Relaxed structures from a DFT study of S substituting for Si at the (103)[010] symmetric tilt grain boundary in C11b MoSi2

They can include metastable forms and reference structures, such as a clean host or a free molecule. Learned potentials proposed many of the starting structures, and made any amorphous part.

A slab (Mo60SSi119), relaxed in r2SCAN with the first 15 atoms held:
180
Lattice="8.0044 6.1925 0 -8.0044 6.1925 0 0 0 35.27" pbc="T T F"
Si -2.403 2.334 18.648
Si 0.799 2.334 18.648
Mo -4.004 4.343 18.646
Mo -0.802 4.343 18.646
Mo 2.4 4.343 18.646
Mo 5.601 4.343 18.646
Si -5.604 6.364 18.648
Si -2.403 6.364 18.648
Si 0.799 6.364 18.648
Si 4 6.364 18.648
Si 7.202 6.364 18.648
Si -4.004 8.526 18.648
Si -0.802 8.526 18.648
Si 2.4 8.526 18.648
Mo 0.799 10.535 18.646
Si -2.4 3.867 6.497
Si 0.802 3.867 6.497
Si 4.003 3.867 6.497
Si -0.799 10.059 6.497
Si 2.403 10.059 6.497
Mo -0.796 1.834 6.613
Si -7.204 6.068 6.579
Si -4.002 6.068 6.579
Si -0.8 6.068 6.579
Si 2.402 6.068 6.579
Si 5.604 6.068 6.579
Mo -5.599 8.027 6.613
Mo -2.397 8.027 6.613
Mo 0.805 8.027 6.613
Mo 4.007 8.027 6.613
Si -2.4 2.271 8.514
Si 0.802 2.271 8.514
Mo -4.003 4.355 8.53
Mo -0.801 4.355 8.53
Mo 2.401 4.355 8.53
Mo 5.603 4.355 8.53
Si -5.602 6.413 8.541
Si -2.4 6.413 8.541
Si 0.802 6.413 8.541
Si 4.003 6.413 8.541
Si 7.205 6.413 8.541
Si -4 8.463 8.514
Si -0.799 8.463 8.514
Si 2.403 8.463 8.514
Mo 0.8 10.548 8.53
Si -5.603 4.768 10.541
Si -2.401 4.768 10.541
Si 0.801 4.768 10.541
Si 4.003 4.768 10.541
Si -0.8 10.96 10.541
Mo 0.801 0.631 10.582
Si -0.8 2.689 10.564
Si 2.402 2.689 10.564
Mo -4.002 6.823 10.582
Mo -0.8 6.823 10.582
Mo 2.402 6.823 10.582
Mo 5.603 6.823 10.582
Si -2.401 8.881 10.564
Si 0.801 8.881 10.564
Si 4.003 8.881 10.564
Si -0.8 1.047 12.57
Mo -2.401 3.104 12.588
Mo 0.801 3.104 12.588
Mo 4.003 3.104 12.588
Si -4.002 5.16 12.594
Si -0.8 5.16 12.594
Si 2.402 5.16 12.594
Si 5.603 5.16 12.594
Si -5.603 7.24 12.57
Si -2.401 7.24 12.57
Si 0.801 7.24 12.57
Si 4.003 7.24 12.57
Mo -0.8 9.296 12.588
Mo 2.402 9.296 12.588
Si 0.801 11.353 12.594
Si 0.8 1.442 14.616
Si -4.002 3.527 14.59
Si -0.8 3.527 14.59
Si 2.402 3.527 14.59
Mo -5.603 5.584 14.613
Mo -2.401 5.584 14.613
Mo 0.801 5.584 14.613
Mo 4.002 5.584 14.613
Mo 7.204 5.584 14.613
Si -4.002 7.635 14.616
Si -0.8 7.635 14.616
Si 2.401 7.635 14.616
Si 5.603 7.635 14.616
Si -2.401 9.72 14.59
Si 0.801 9.72 14.59
Mo -0.8 1.863 16.629
Mo 2.402 1.863 16.63
Si -2.401 3.919 16.627
Si 0.8 3.919 16.626
Si 4.002 3.919 16.626
Si -7.204 5.997 16.628
Si -4.002 5.997 16.628
Si -0.8 5.997 16.628
Si 2.401 5.997 16.628
Si 5.603 5.997 16.628
Mo -2.4 8.055 16.63
Mo 0.802 8.055 16.629
Mo 4.003 8.055 16.629
Si -0.8 10.111 16.626
Si 2.401 10.111 16.626
Mo -0.805 1.863 20.66
Mo 2.398 1.863 20.662
Si -2.406 3.921 20.67
Si 0.797 3.92 20.668
Si 3.999 3.92 20.667
Si -7.205 5.998 20.67
Si -4.005 5.997 20.671
Si -0.805 5.998 20.67
Si 2.398 5.999 20.667
Si 5.6 5.999 20.667
Mo -2.407 8.056 20.661
Mo 0.796 8.055 20.661
Mo 3.998 8.056 20.662
Si -0.804 10.112 20.668
Si 2.4 10.114 20.67
Si 0.801 1.441 22.684
Si -4.006 3.529 22.712
Si -0.809 3.529 22.703
Si 2.398 3.524 22.702
Mo -5.602 5.586 22.687
Mo -2.409 5.586 22.687
Mo 0.798 5.587 22.678
Mo 3.999 5.586 22.683
Mo 7.2 5.587 22.678
Si -4.006 7.635 22.684
Si -0.807 7.633 22.684
Si 2.398 7.639 22.681
Si 5.6 7.639 22.681
Si -2.404 9.717 22.702
Si 0.802 9.722 22.703
Si -0.809 1.059 24.721
Mo -2.407 3.115 24.696
Mo 0.799 3.112 24.682
Mo 3.999 3.109 24.695
Si -4.006 5.179 24.738
Si -0.803 5.169 24.705
Si 2.396 5.171 24.696
Si 5.603 5.171 24.696
Si -5.592 7.241 24.747
Si -2.419 7.241 24.747
Si 0.803 7.251 24.722
Si 3.999 7.256 24.727
Mo -0.805 9.305 24.682
Mo 2.4 9.307 24.697
Si 0.796 11.361 24.706
Mo 0.782 0.636 26.704
Si -0.78 2.688 26.739
Si 2.371 2.707 26.708
Si 0.8 4.749 26.748
Si 4 4.772 26.715
Mo -0.788 6.828 26.703
Mo 2.401 6.838 26.746
Mo 5.596 6.838 26.742
Si -2.376 8.899 26.707
Si 0.77 8.881 26.738
Si 4 8.911 26.739
Si -0.806 10.943 26.748
Si -5.612 4.762 26.778
Si -2.4 4.763 26.776
Mo -4.005 6.849 26.802
Mo 2.433 4.303 28.622
Mo -2.438 10.495 28.623
Si -2.412 2.378 28.687
Mo -4.004 4.348 28.676
Mo -0.754 4.29 28.664
Si 2.401 8.574 28.682
Mo 0.745 10.482 28.665
Si 0.829 2.255 28.755
Si -5.766 6.301 28.828
Si -2.241 6.305 28.826
Si 0.772 6.364 28.773
Si 4.004 6.365 28.765
Si 7.225 6.367 28.773
Si -0.84 8.444 28.759
S -4.007 8.748 28.974

A slab (Mo60SSi119), relaxed in r2SCAN with the first 15 atoms held:
180
Lattice="8.0044 6.1925 0 -8.0044 6.1925 0 0 0 35.27" pbc="T T F"
Si -2.403 2.334 18.648
Si 0.799 2.334 18.648
Mo -4.004 4.343 18.646
Mo -0.802 4.343 18.646
Mo 2.4 4.343 18.646
Mo 5.601 4.343 18.646
Si -5.604 6.364 18.648
Si -2.403 6.364 18.648
Si 0.799 6.364 18.648
Si 4 6.364 18.648
Si 7.202 6.364 18.648
Si -4.004 8.526 18.648
Si -0.802 8.526 18.648
Si 2.4 8.526 18.648
Mo 0.799 10.535 18.646
S 5.602 6.27 6.293
Si 3.842 3.821 6.445
Si -0.636 10.018 6.446
Si -2.396 3.885 6.508
Si 0.825 3.886 6.5
Si -7.241 5.966 6.515
Si 2.434 5.97 6.518
Si 2.377 10.076 6.5
Mo -0.834 1.822 6.65
Si -4.001 6.094 6.592
Si -0.807 6.091 6.587
Mo -5.655 8.002 6.608
Mo 0.852 8.003 6.609
Mo -2.399 8.059 6.596
Mo 4.038 8.014 6.65
Si 0.798 2.27 8.525
Mo -3.999 4.358 8.526
Mo -0.803 4.358 8.529
Mo 5.604 4.37 8.468
Si -5.629 6.401 8.535
Si -2.4 6.431 8.534
Si 0.824 6.401 8.535
Si -4.007 8.475 8.495
Si -0.795 8.476 8.496
Si 2.404 8.462 8.525
Si -2.4 2.293 8.558
Mo 2.387 4.349 8.567
Si 3.975 6.419 8.565
Si 7.233 6.419 8.566
Mo 0.817 10.541 8.569
Si -2.401 4.776 10.546
Si 4.017 4.761 10.525
Si -2.401 8.891 10.532
Si -0.814 10.954 10.526
Mo 0.799 0.633 10.591
Si -0.797 2.691 10.574
Si 2.401 2.689 10.564
Si -5.597 4.771 10.551
Si 0.796 4.772 10.552
Mo -4 6.828 10.576
Mo -0.802 6.828 10.576
Mo 2.403 6.825 10.591
Mo 5.604 6.821 10.579
Si 0.801 8.881 10.565
Si 4 8.883 10.574
Si -0.8 1.047 12.573
Mo -2.401 3.105 12.588
Mo 0.8 3.106 12.593
Mo 4.007 3.106 12.584
Si -4.002 5.164 12.595
Si -0.8 5.164 12.595
Si 2.405 5.159 12.592
Si 5.603 5.16 12.592
Si -5.597 7.244 12.571
Si -2.401 7.244 12.563
Si 0.796 7.244 12.571
Si 4.002 7.239 12.572
Mo -0.805 9.298 12.584
Mo 2.403 9.299 12.593
Si 0.798 11.351 12.592
Si 0.801 1.442 14.617
Si -4.002 3.528 14.591
Si -0.8 3.528 14.592
Si 2.404 3.527 14.588
Mo -5.603 5.584 14.613
Mo -2.401 5.584 14.612
Mo 0.8 5.584 14.613
Mo 4.003 5.585 14.613
Mo 7.203 5.585 14.613
Si -4 7.636 14.614
Si -0.802 7.636 14.614
Si 2.401 7.635 14.616
Si 5.603 7.635 14.618
Si -2.401 9.719 14.587
Si 0.799 9.72 14.588
Mo -0.799 1.863 16.63
Mo 2.404 1.863 16.629
Si -2.401 3.919 16.627
Si 0.801 3.919 16.626
Si 4.003 3.919 16.626
Si -7.204 5.997 16.628
Si -4.002 5.997 16.627
Si -0.8 5.997 16.628
Si 2.401 5.997 16.627
Si 5.603 5.997 16.628
Mo -2.4 8.056 16.629
Mo 0.801 8.056 16.629
Mo 4.003 8.056 16.63
Si -0.801 10.111 16.626
Si 2.401 10.111 16.626
Mo -0.806 1.863 20.661
Mo 2.396 1.863 20.661
Si -2.405 3.92 20.669
Si 0.797 3.92 20.669
Si 3.999 3.92 20.669
Si -7.207 5.998 20.669
Si -4.006 5.998 20.669
Si -0.804 5.998 20.669
Si 2.398 5.998 20.669
Si 5.6 5.998 20.669
Mo -2.406 8.055 20.661
Mo 0.796 8.055 20.661
Mo 3.997 8.055 20.662
Si -0.804 10.112 20.669
Si 2.398 10.113 20.669
Si 0.797 1.443 22.682
Si -4.006 3.525 22.705
Si -0.804 3.525 22.705
Si 2.398 3.525 22.705
Mo -5.607 5.585 22.683
Mo -2.405 5.585 22.683
Mo 0.797 5.585 22.683
Mo 3.999 5.585 22.683
Mo 7.2 5.585 22.683
Si -4.006 7.635 22.682
Si -0.804 7.635 22.682
Si 2.398 7.635 22.682
Si 5.6 7.635 22.682
Si -2.405 9.718 22.705
Si 0.797 9.718 22.705
Si -0.804 1.055 24.732
Mo -2.405 3.111 24.691
Mo 0.797 3.111 24.691
Mo 3.999 3.111 24.691
Si -4.006 5.169 24.706
Si -0.804 5.169 24.706
Si 2.398 5.169 24.706
Si 5.6 5.169 24.706
Si -5.606 7.248 24.732
Si -2.405 7.248 24.732
Si 0.797 7.248 24.732
Si 3.999 7.248 24.732
Mo -0.804 9.303 24.691
Mo 2.398 9.303 24.691
Si 0.797 11.362 24.706
Mo 0.796 0.643 26.742
Si -0.803 2.7 26.732
Si 2.398 2.701 26.732
Mo -4.006 6.835 26.742
Mo -0.805 6.835 26.742
Mo 2.397 6.835 26.742
Mo 5.599 6.835 26.742
Si -2.404 8.893 26.732
Si 0.798 8.893 26.732
Si 3.999 8.893 26.732
Si -5.605 4.751 26.758
Si -2.403 4.751 26.758
Si 0.798 4.751 26.758
Si 4 4.75 26.758
Si -0.803 10.943 26.758
Si -2.405 2.355 28.694
Si 0.797 2.355 28.694
Mo -4.002 4.315 28.659
Mo -0.8 4.315 28.659
Mo 2.402 4.315 28.659
Si -4.005 8.548 28.694
Si -0.804 8.548 28.694
Si 2.398 8.548 28.694
Mo -2.401 10.508 28.659
Mo 0.801 10.507 28.659
Si -5.606 6.347 28.776
Si -2.404 6.347 28.776
Si 0.798 6.347 28.776
Si 4 6.347 28.776
Si 7.202 6.347 28.776

A slab (Mo60SSi119), relaxed in r2SCAN with the first 15 atoms held:
180
Lattice="8.0044 6.1925 0 -8.0044 6.1925 0 0 0 35.27" pbc="T T F"
Si -2.403 2.334 18.648
Si 0.799 2.334 18.648
Mo -4.004 4.343 18.646
Mo -0.802 4.343 18.646
Mo 2.4 4.343 18.646
Mo 5.601 4.343 18.646
Si -5.604 6.364 18.648
Si -2.403 6.364 18.648
Si 0.799 6.364 18.648
Si 4 6.364 18.648
Si 7.202 6.364 18.648
Si -4.004 8.526 18.648
Si -0.802 8.526 18.648
Si 2.4 8.526 18.648
Mo 0.799 10.535 18.646
Si -2.401 3.866 6.497
Si 0.801 3.866 6.497
Si 4.003 3.866 6.497
Si -0.8 10.058 6.497
Si 2.402 10.058 6.497
Mo -0.797 1.833 6.613
Si -7.204 6.067 6.579
Si -4.003 6.067 6.579
Si -0.801 6.067 6.579
Si 2.401 6.067 6.579
Si 5.603 6.067 6.579
Mo -5.6 8.026 6.613
Mo -2.398 8.026 6.613
Mo 0.804 8.026 6.613
Mo 4.006 8.026 6.613
Si -2.401 2.27 8.514
Si 0.801 2.27 8.514
Mo -4.004 4.355 8.53
Mo -0.802 4.355 8.53
Mo 2.4 4.355 8.53
Mo 5.602 4.355 8.53
Si -5.603 6.412 8.541
Si -2.401 6.412 8.541
Si 0.801 6.412 8.541
Si 4.002 6.412 8.541
Si 7.204 6.412 8.541
Si -4.001 8.462 8.514
Si -0.8 8.462 8.514
Si 2.402 8.462 8.514
Mo 0.799 10.547 8.53
Si -5.603 4.767 10.541
Si -2.402 4.767 10.541
Si 0.8 4.767 10.541
Si 4.002 4.767 10.541
Si -0.801 10.959 10.541
Mo 0.8 0.63 10.582
Si -0.801 2.688 10.564
Si 2.401 2.688 10.564
Mo -4.003 6.823 10.582
Mo -0.801 6.823 10.582
Mo 2.401 6.823 10.582
Mo 5.603 6.823 10.582
Si -2.402 8.881 10.564
Si 0.8 8.88 10.564
Si 4.002 8.88 10.564
Si -0.801 1.047 12.57
Mo -2.402 3.103 12.588
Mo 0.8 3.104 12.588
Mo 4.002 3.103 12.588
Si -4.003 5.16 12.594
Si -0.801 5.16 12.594
Si 2.401 5.16 12.594
Si 5.602 5.16 12.594
Si -5.604 7.239 12.57
Si -2.402 7.239 12.57
Si 0.8 7.239 12.57
Si 4.002 7.239 12.57
Mo -0.801 9.296 12.588
Mo 2.401 9.296 12.588
Si 0.8 11.352 12.594
Si 0.8 1.442 14.616
Si -4.003 3.527 14.59
Si -0.801 3.527 14.59
Si 2.401 3.527 14.59
Mo -5.604 5.583 14.613
Mo -2.402 5.583 14.612
Mo 0.8 5.583 14.613
Mo 4.001 5.583 14.613
Mo 7.203 5.583 14.613
Si -4.003 7.634 14.616
Si -0.801 7.634 14.616
Si 2.4 7.634 14.616
Si 5.602 7.634 14.617
Si -2.402 9.719 14.59
Si 0.8 9.719 14.59
Mo -0.801 1.863 16.63
Mo 2.401 1.863 16.629
Si -2.402 3.919 16.628
Si 0.799 3.919 16.627
Si 4.002 3.919 16.627
Si -7.205 5.997 16.628
Si -4.003 5.997 16.628
Si -0.802 5.997 16.628
Si 2.4 5.997 16.628
Si 5.602 5.997 16.628
Mo -2.402 8.055 16.629
Mo 0.8 8.055 16.629
Mo 4.001 8.055 16.63
Si -0.801 10.111 16.627
Si 2.401 10.112 16.627
Mo -0.804 1.862 20.661
Mo 2.398 1.862 20.659
Si -2.404 3.919 20.669
Si 0.8 3.92 20.669
Si 4 3.919 20.67
Si -7.205 5.997 20.669
Si -4.005 5.997 20.669
Si -0.802 5.997 20.669
Si 2.398 5.997 20.669
Si 5.601 5.998 20.669
Mo -2.404 8.055 20.659
Mo 0.797 8.054 20.659
Mo 4 8.055 20.662
Si -0.803 10.111 20.67
Si 2.397 10.112 20.669
Si 0.799 1.444 22.684
Si -4.006 3.531 22.701
Si -0.802 3.531 22.701
Si 2.398 3.521 22.708
Mo -5.611 5.583 22.683
Mo -2.404 5.582 22.671
Mo 0.803 5.583 22.683
Mo 3.998 5.586 22.681
Mo 7.203 5.586 22.681
Si -4.006 7.635 22.683
Si -0.801 7.635 22.683
Si 2.398 7.637 22.684
Si 5.601 7.633 22.684
Si -2.404 9.715 22.705
Si 0.799 9.714 22.708
Si -0.799 1.056 24.729
Mo -2.404 3.121 24.7
Mo 0.791 3.106 24.696
Mo 3.998 3.111 24.687
Si -3.995 5.174 24.703
Si -0.813 5.174 24.703
Si 2.405 5.17 24.703
Si 5.601 5.155 24.703
Si -5.597 7.239 24.745
Si -2.403 7.244 24.73
Si 0.79 7.239 24.745
Si 3.997 7.248 24.728
Mo -0.801 9.303 24.687
Mo 2.406 9.299 24.696
Si 0.792 11.362 24.703
Si -0.849 2.703 26.738
Si 2.386 2.709 26.723
Si -5.606 4.766 26.735
Si 0.799 4.766 26.736
Mo -4.041 6.835 26.692
Mo -0.766 6.835 26.692
Mo 5.601 6.814 26.697
Si 0.812 8.902 26.723
Si 4.045 8.895 26.738
Mo 0.785 0.643 26.78
Si 4.014 4.733 26.757
Si -2.405 4.829 26.788
Mo 2.412 6.836 26.779
Si -2.404 8.815 26.777
Si -0.817 10.926 26.758
Mo 2.377 4.339 28.644
Mo 0.821 10.533 28.644
Si -2.4 2.178 28.738
Si 0.782 2.408 28.686
Mo -3.943 4.342 28.729
Mo -0.867 4.342 28.728
Si -5.53 6.368 28.727
Si 0.725 6.367 28.727
Si -4.085 8.556 28.691
Si -0.721 8.557 28.69
Si 2.415 8.599 28.687
Mo -2.404 10.446 28.668
Si 4.062 6.343 28.785
Si 7.137 6.343 28.786
S -2.404 5.252 30.238
